Relaxed surfaces of SrPd2 (Fd-3m)

Miller indices refer to the conventional cell with roughly a = 7.8 Å. A slab's termination, or an adsorbate's site, needn't be the most stable one. Unless it was free, the lattice is the bulk crystal's, which may come from another functional.

A (111) slab (24 Pd and 12 Sr atoms), relaxed in r2SCAN:
36
Lattice="5.5559 0 0 0 9.6231 0 0 0 29.0092" pbc="T T F"
Pd 1.389 0.766 7.83
Sr 4.167 2.243 8.155
Sr 1.389 7.321 8.263
Pd 1.389 2.432 9.964
Pd 2.785 4.828 9.959
Pd 5.549 4.828 9.959
Pd 4.167 7.201 10.002
Pd 2.787 9.606 10.017
Pd 5.547 9.606 10.017
Sr 4.167 2.422 11.641
Sr 1.389 7.205 11.692
Pd 1.389 4.014 12.218
Pd 4.167 8.82 12.267
Sr 1.389 0.806 12.8
Sr 4.167 5.613 12.791
Pd 4.167 0.802 14.505
Pd 2.779 3.214 14.484
Pd 5.555 3.214 14.484
Pd 1.389 5.613 14.505
Pd 2.779 8.013 14.525
Pd 5.555 8.013 14.525
Sr 1.389 0.798 16.209
Sr 4.167 5.614 16.218
Pd 4.167 2.407 16.743
Pd 1.389 7.213 16.791
Sr 1.389 4.022 17.317
Sr 4.167 8.805 17.368
Pd 2.787 1.621 18.992
Pd 5.547 1.621 18.992
Pd 4.167 4.026 19.007
Pd 1.389 8.795 19.045
Pd 2.785 6.399 19.051
Pd 5.549 6.399 19.051
Sr 1.389 3.906 20.747
Sr 4.167 8.984 20.854
Pd 1.389 0.838 21.179

A (111) slab (12 Pd and 6 Sr atoms), relaxed in r2SCAN with the first 6 atoms held:
18
Lattice="5.5559 0 0 -2.778 4.8116 0 0 0 28.4421" pbc="T T F"
Pd -1.389 4.01 12.236
Sr 4.167 0.802 12.803
Pd 1.389 0.802 14.505
Pd 0 3.208 14.505
Pd 2.778 3.208 14.505
Sr 4.167 0.802 16.206
Pd 4.167 0.802 7.835
Sr 1.389 2.406 8.083
Pd -1.389 2.418 9.987
Pd -2.767 4.805 9.987
Pd -0.011 4.805 9.987
Sr 1.389 2.406 11.614
Pd 1.389 2.406 16.779
Sr -1.389 4.01 17.294
Pd -0.005 1.601 19.039
Pd 2.783 1.601 19.039
Pd 1.389 4.016 19.039
Sr -1.389 4.01 20.676

A (100) slab (32 Pd and 16 Sr atoms), relaxed in r2SCAN:
48
Lattice="7.8573 0 0 0 7.8573 0 0 0 31.1145" pbc="T T F"
Sr 2.946 4.911 7.851
Pd 2.125 2.087 8.805
Pd 0.123 4.089 8.805
Pd 5.77 5.732 8.805
Pd 3.768 7.735 8.805
Sr 5.32 2.538 9.212
Sr 0.573 7.284 9.212
Pd 0.045 2.009 10.696
Pd 1.998 3.963 10.745
Pd 3.895 5.859 10.745
Pd 5.848 7.813 10.696
Sr 2.946 0.982 11.56
Sr 6.875 4.911 11.56
Pd 5.89 1.967 12.603
Pd 3.949 3.909 12.641
Pd 1.944 5.913 12.641
Pd 0.003 7.854 12.603
Sr 0.985 2.95 13.595
Sr 4.908 6.872 13.595
Pd 1.958 0.011 14.578
Pd 3.935 1.953 14.578
Pd 5.904 3.922 14.578
Pd 7.846 5.9 14.578
Sr 6.875 0.982 15.562
Sr 2.946 4.911 15.553
Pd 1.976 1.971 16.536
Pd 0.007 3.94 16.536
Pd 5.886 5.882 16.536
Pd 3.917 7.851 16.536
Sr 4.914 2.943 17.519
Sr 0.979 6.878 17.519
Pd 0.02 1.984 18.473
Pd 1.961 3.926 18.511
Pd 3.932 5.896 18.511
Pd 5.873 7.837 18.473
Sr 2.946 0.982 19.555
Sr 6.875 4.911 19.555
Pd 7.823 0.034 20.369
Pd 5.927 1.93 20.369
Pd 3.973 3.884 20.419
Pd 1.92 5.938 20.419
Sr 1.391 3.355 21.902
Sr 4.502 6.466 21.902
Pd 1.842 0.161 22.309
Pd 4.051 1.804 22.309
Pd 6.054 3.806 22.309
Pd 7.696 6.016 22.309
Sr 6.875 0.982 23.264

A (331) slab (48 Pd and 24 Sr atoms), relaxed in r2SCAN:
72
Lattice="11.1118 0 0 2.778 12.1088 0 0 0 26.2155" pbc="T T F"
Pd 4.166 6.834 7.899
Sr 4.162 11.874 8.016
Sr 9.729 11.909 8.031
Pd 1.373 2.889 8.666
Pd 6.96 2.895 8.682
Pd 2.777 9.052 8.798
Pd 5.558 9.053 8.796
Pd 8.352 9.087 8.832
Pd 11.095 9.086 8.835
Sr 6.968 6.236 8.949
Sr 12.478 6.236 8.952
Sr 4.165 3.895 9.311
Sr 9.723 3.775 9.462
Pd 6.93 11.218 9.607
Pd 12.517 11.214 9.621
Pd 9.72 7.263 10.306
Pd 2.77 1.268 10.447
Pd 8.315 1.242 10.495
Pd 11.132 1.249 10.477
Pd 5.564 1.26 10.464
Pd 4.17 7.345 10.477
Pd 1.4 3.541 11.24
Sr 4.171 10.509 11.204
Sr 9.72 10.53 11.203
Pd 6.935 3.533 11.255
Sr 6.952 8.59 11.555
Sr 12.494 8.592 11.557
Pd 2.77 5.742 12.125
Pd 5.566 5.741 12.129
Pd 8.336 5.719 12.066
Pd 11.109 5.721 12.062
Pd 6.934 11.803 12.293
Pd 12.512 11.796 12.31
Sr 4.175 2.907 12.76
Sr 9.714 2.878 12.828
Pd 9.722 7.941 13.056
Pd 4.168 7.991 13.16
Sr 1.398 0.946 13.388
Sr 6.936 0.917 13.456
Pd 1.377 4.137 13.906
Pd 6.955 4.13 13.923
Pd 5.554 10.214 14.149
Pd 8.323 10.192 14.086
Pd 11.12 10.19 14.091
Pd 2.781 10.211 14.153
Sr 6.937 7.343 14.661
Sr 12.508 7.341 14.659
Pd 4.177 0.291 14.96
Pd 9.712 0.283 14.975
Sr 4.17 5.402 15.012
Sr 9.719 5.424 15.012
Pd 2.797 2.582 15.721
Pd 11.091 2.575 15.739
Pd 9.72 8.588 15.739
Pd 5.548 2.563 15.752
Pd 8.342 2.556 15.768
Pd 4.169 8.669 15.91
Pd 1.373 4.719 16.595
Pd 6.96 4.715 16.609
Sr 1.389 0.049 16.753
Sr 9.724 12.037 16.904
Sr 6.922 9.696 17.266
Sr 12.524 9.696 17.263
Pd 2.795 6.847 17.38
Pd 5.538 6.845 17.383
Pd 8.332 6.88 17.419
Pd 11.112 6.88 17.418
Pd 4.152 0.928 17.534
Pd 9.738 0.935 17.55
Sr 4.16 4.024 18.185
Sr 9.728 4.059 18.2
Pd 9.724 9.098 18.316

A (311) slab (40 Pd and 20 Sr atoms), relaxed in r2SCAN:
60
Lattice="9.6231 0 0 3.2077 10.6388 0 0 0 27.2453" pbc="T T F"
Pd 3.989 6.053 7.963
Sr 7.424 2.175 8.432
Sr 9.047 7.368 8.393
Sr 3.803 3.148 8.828
Sr 5.451 8.565 8.84
Pd 4.805 0.011 8.932
Pd 6.382 5.324 8.942
Pd 11.222 5.324 9.035
Pd 12.012 7.975 9.036
Pd 9.601 0.042 9.061
Pd 10.392 2.633 9.062
Pd 8.796 4.608 10.072
Pd 10.39 9.913 10.073
Sr 2.418 0.719 10.975
Sr 4.054 6.032 10.959
Pd 5.609 1.231 11.216
Pd 6.415 3.843 11.227
Pd 7.234 6.548 11.223
Pd 8.004 9.17 11.208
Pd 1.587 3.868 11.32
Pd 3.184 9.2 11.318
Sr 8.804 1.696 11.597
Sr 10.425 7.011 11.575
Pd 4.011 3.137 12.402
Pd 5.616 8.468 12.383
Sr 8.807 4.601 13.336
Sr 10.407 9.916 13.329
Pd 1.603 2.417 13.627
Pd 6.413 2.407 13.627
Pd 2.406 5.078 13.623
Pd 3.209 7.739 13.619
Pd 8.022 7.749 13.618
Pd 4.01 10.397 13.623
Sr 4.028 0.24 13.916
Sr 5.628 5.555 13.909
Pd 10.424 7.018 14.843
Pd 8.819 1.687 14.862
Sr 5.63 8.459 15.648
Sr 4.009 3.144 15.671
Pd 1.627 0.955 15.927
Pd 3.225 6.287 15.926
Pd 6.43 0.985 16.037
Pd 7.201 3.607 16.022
Pd 8.019 6.313 16.019
Pd 8.825 8.924 16.03
Sr 10.381 4.123 16.286
Sr 12.016 9.436 16.27
Pd 4.045 0.242 17.172
Pd 5.639 5.547 17.173
Pd 2.422 2.18 18.209
Pd 3.213 4.831 18.21
Pd 4.043 7.522 18.183
Pd 4.834 10.113 18.184
Pd 8.053 4.831 18.303
Pd 9.63 10.144 18.313
Sr 8.984 1.59 18.405
Sr 10.631 7.007 18.417
Sr 7.01 7.98 18.814
Sr 5.388 2.787 18.852
Pd 10.446 4.103 19.282

A (211) slab (28 Pd and 14 Sr atoms), relaxed in r2SCAN with the first 14 atoms held:
42
Lattice="5.5559 0 0 0 13.6092 0 0 0 26.627" pbc="T T F"
Pd 0 9.073 11.71
Pd 2.778 9.073 11.71
Pd 1.389 0 12.512
Sr 4.167 1.701 12.512
Pd 4.167 6.805 12.512
Sr 4.167 11.908 12.512
Pd 0 4.536 13.313
Pd 2.778 4.536 13.313
Pd 1.389 2.268 14.115
Sr 1.389 7.372 14.115
Pd 4.167 9.073 14.115
Sr 1.389 10.774 14.115
Pd 0 0 14.917
Pd 2.778 0 14.917
Sr 1.389 1.684 7.812
Pd 1.389 6.657 7.979
Pd 0.021 4.383 8.633
Pd 2.757 4.383 8.633
Sr 4.167 7.197 8.943
Sr 4.167 10.967 9.159
Pd 4.167 2.181 9.353
Pd 1.389 9.007 9.353
Pd 0.005 13.604 10.131
Pd 2.773 13.604 10.131
Sr 1.389 6.268 10.927
Pd 1.389 11.329 10.857
Sr 1.389 2.859 10.985
Pd 4.167 4.51 10.955
Sr 4.167 2.824 15.709
Pd 1.389 4.531 15.661
Sr 4.167 6.236 15.68
Pd 4.167 11.351 15.741
Pd 2.79 9.06 16.478
Pd 5.544 9.06 16.478
Pd 4.167 0.075 17.24
Pd 1.389 6.801 17.244
Sr 1.389 11.688 17.533
Sr 1.389 1.887 17.683
Pd 2.815 4.609 17.962
Pd 5.519 4.609 17.962
Pd 1.389 8.964 18.824
Sr 4.167 7.536 18.944
